Relaxed surfaces of KSb3O8 (P-3m1)

Miller indices refer to the conventional cell with roughly a = 6.3 Å, c = 5.5 Å. A slab's termination, or an adsorbate's site, needn't be the most stable one. Unless it was free, the lattice is the bulk crystal's, which may come from another functional.

A (0001) slab with OH added as an adsorbate (1 H, 4 K, 33 O and 12 Sb atoms, net moment 1 μB), relaxed in r2SCAN with the first 25 atoms held:
50
Lattice="6.1651 0 0 0 10.6782 0 0 0 27.2091" pbc="T T F"
K 0 0 6.793
O 0 3.541 8.298
O 3.083 8.918 8.32
O 1.695 0.965 8.445
O 4.47 0.965 8.445
O 3.083 3.378 8.447
O 1.404 6.325 8.45
O 4.761 6.325 8.45
O 0 8.742 8.449
Sb 1.545 2.682 9.436
Sb 4.62 2.682 9.436
Sb 0 5.347 9.407
Sb 1.542 7.997 9.452
Sb 4.623 7.997 9.452
Sb 3.083 10.675 9.475
O 0 1.934 10.414
O 1.388 4.372 10.426
O 4.777 4.372 10.426
O 1.674 9.704 10.441
O 4.491 9.704 10.441
O 3.083 7.297 10.456
O 3.083 1.768 10.574
O 0 7.133 10.575
K 3.083 5.334 12.34
K 0 0.005 12.369
O 5.964 3.617 14.109
O 3.121 8.965 14.099
O 1.377 6.324 14.161
O 4.722 6.329 14.177
O 0.01 8.753 14.164
O 4.55 0.985 14.316
O 1.776 1.244 14.717
O 2.958 3.244 14.75
Sb 6.129 5.317 15.117
Sb 1.538 8.028 15.165
Sb 4.642 8.008 15.179
Sb 4.781 2.638 15.353
Sb 3.214 10.671 15.394
O 3.067 7.293 16.161
O 1.693 9.721 16.184
Sb 1.765 2.729 16.279
O 4.767 4.4 16.289
O 1.31 4.616 16.339
O 6.155 7.133 16.275
O 4.572 9.614 16.279
O 0.019 1.988 16.55
O 3.459 1.547 16.669
K 3.155 5.557 18.028
O 2.126 3.066 18.197
H 2.699 2.349 18.493

A (0001) slab with OH added as an adsorbate (1 H, 4 K, 33 O and 12 Sb atoms, net moment 1 μB), relaxed in r2SCAN with the first 25 atoms held:
50
Lattice="6.1651 0 0 0 10.6782 0 0 0 27.2091" pbc="T T F"
K 0 0 6.793
O 0 3.541 8.298
O 3.083 8.918 8.32
O 1.695 0.965 8.445
O 4.47 0.965 8.445
O 3.083 3.378 8.447
O 1.404 6.325 8.45
O 4.761 6.325 8.45
O 0 8.742 8.449
Sb 1.545 2.682 9.436
Sb 4.62 2.682 9.436
Sb 0 5.347 9.407
Sb 1.542 7.997 9.452
Sb 4.623 7.997 9.452
Sb 3.083 10.675 9.475
O 0 1.934 10.414
O 1.388 4.372 10.426
O 4.777 4.372 10.426
O 1.674 9.704 10.441
O 4.491 9.704 10.441
O 3.083 7.297 10.456
O 3.083 1.768 10.574
O 0 7.133 10.575
K 3.083 5.334 12.34
K 0 0.005 12.369
O 1.714 0.967 14.091
O 4.453 0.964 14.097
O 3.084 3.514 14.139
O 6.163 3.478 14.086
O 3.078 8.778 14.582
O 6.157 8.593 14.685
Sb 1.548 2.66 15.041
Sb 4.617 2.657 15.046
Sb 3.079 0.047 15.25
O 1.429 6.32 15.464
O 4.724 6.318 15.471
Sb 1.485 8.242 15.956
Sb 4.667 8.24 15.958
O 0.003 1.767 16.111
O 3.08 1.86 16.17
Sb 6.162 5.3 16.284
O 1.65 10.123 16.399
O 4.501 10.119 16.406
O 1.382 3.932 16.482
O 4.779 3.93 16.487
O 3.074 7.765 17.055
O 6.16 7.977 17.248
K 3.078 5.251 18.07
O 0.004 5.608 18.2
H 0.002 6.589 18.261

A (0001) slab (4 K, 32 O and 12 Sb atoms), relaxed in r2SCAN with the first 25 atoms held:
48
Lattice="6.1651 0 0 0 10.6782 0 0 0 27.2091" pbc="T T F"
K 0 0 6.793
O 0 3.541 8.298
O 3.083 8.918 8.32
O 1.695 0.965 8.445
O 4.47 0.965 8.445
O 3.083 3.378 8.447
O 1.404 6.325 8.45
O 4.761 6.325 8.45
O 0 8.742 8.449
Sb 1.545 2.682 9.436
Sb 4.62 2.682 9.436
Sb 0 5.347 9.407
Sb 1.542 7.997 9.452
Sb 4.623 7.997 9.452
Sb 3.083 10.675 9.475
O 0 1.934 10.414
O 1.388 4.372 10.426
O 4.777 4.372 10.426
O 1.674 9.704 10.441
O 4.491 9.704 10.441
O 3.083 7.297 10.456
O 3.083 1.768 10.574
O 0 7.133 10.575
K 3.083 5.334 12.34
K 0 0.005 12.369
O 0 3.582 14.146
O 3.083 8.899 14.141
O 1.694 0.982 14.293
O 4.471 0.982 14.293
O 3.083 3.419 14.309
O 1.409 6.328 14.275
O 4.756 6.328 14.275
O 0 8.735 14.261
Sb 0 5.356 15.243
Sb 3.083 0.006 15.31
Sb 1.538 2.67 15.285
Sb 4.627 2.67 15.285
Sb 1.54 8.034 15.264
Sb 4.625 8.034 15.264
O 0 1.977 16.277
O 1.388 4.389 16.274
O 4.777 4.389 16.274
O 3.083 7.289 16.267
O 1.679 9.706 16.268
O 4.486 9.706 16.268
O 3.083 1.81 16.423
O 0 7.113 16.396
K 3.082 5.356 17.925

A (0001) slab (4 K, 32 O and 12 Sb atoms), relaxed in HSE06+D4 with the first 25 atoms held:
48
Lattice="6.1651 0 0 0 10.6782 0 0 0 27.2091" pbc="T T F"
K 0 0 6.793
O 0 3.541 8.298
O 3.083 8.918 8.32
O 1.695 0.965 8.445
O 4.47 0.965 8.445
O 3.083 3.378 8.447
O 1.404 6.325 8.45
O 4.761 6.325 8.45
O 0 8.742 8.449
Sb 1.545 2.682 9.436
Sb 4.62 2.682 9.436
Sb 0 5.347 9.407
Sb 1.542 7.997 9.452
Sb 4.623 7.997 9.452
Sb 3.083 10.675 9.475
O 0 1.934 10.414
O 1.388 4.372 10.426
O 4.777 4.372 10.426
O 1.674 9.704 10.441
O 4.491 9.704 10.441
O 3.083 7.297 10.456
O 3.083 1.768 10.574
O 0 7.133 10.575
K 3.083 5.334 12.34
K 0 0.005 12.369
O 0 3.572 14.045
O 3.083 8.885 14.044
O 1.705 0.974 14.192
O 4.46 0.974 14.192
O 3.083 3.398 14.208
O 1.401 6.318 14.181
O 4.764 6.318 14.181
O 0 8.708 14.163
Sb 0 5.343 15.131
Sb 1.537 2.658 15.168
Sb 4.628 2.658 15.168
Sb 1.541 8.021 15.154
Sb 4.624 8.021 15.154
Sb 3.083 10.672 15.197
O 0 1.967 16.143
O 1.381 4.37 16.148
O 4.784 4.37 16.148
O 3.083 7.284 16.145
O 1.685 9.691 16.141
O 4.48 9.691 16.141
O 3.083 1.797 16.294
O 0 7.101 16.274
K 3.083 5.341 17.78
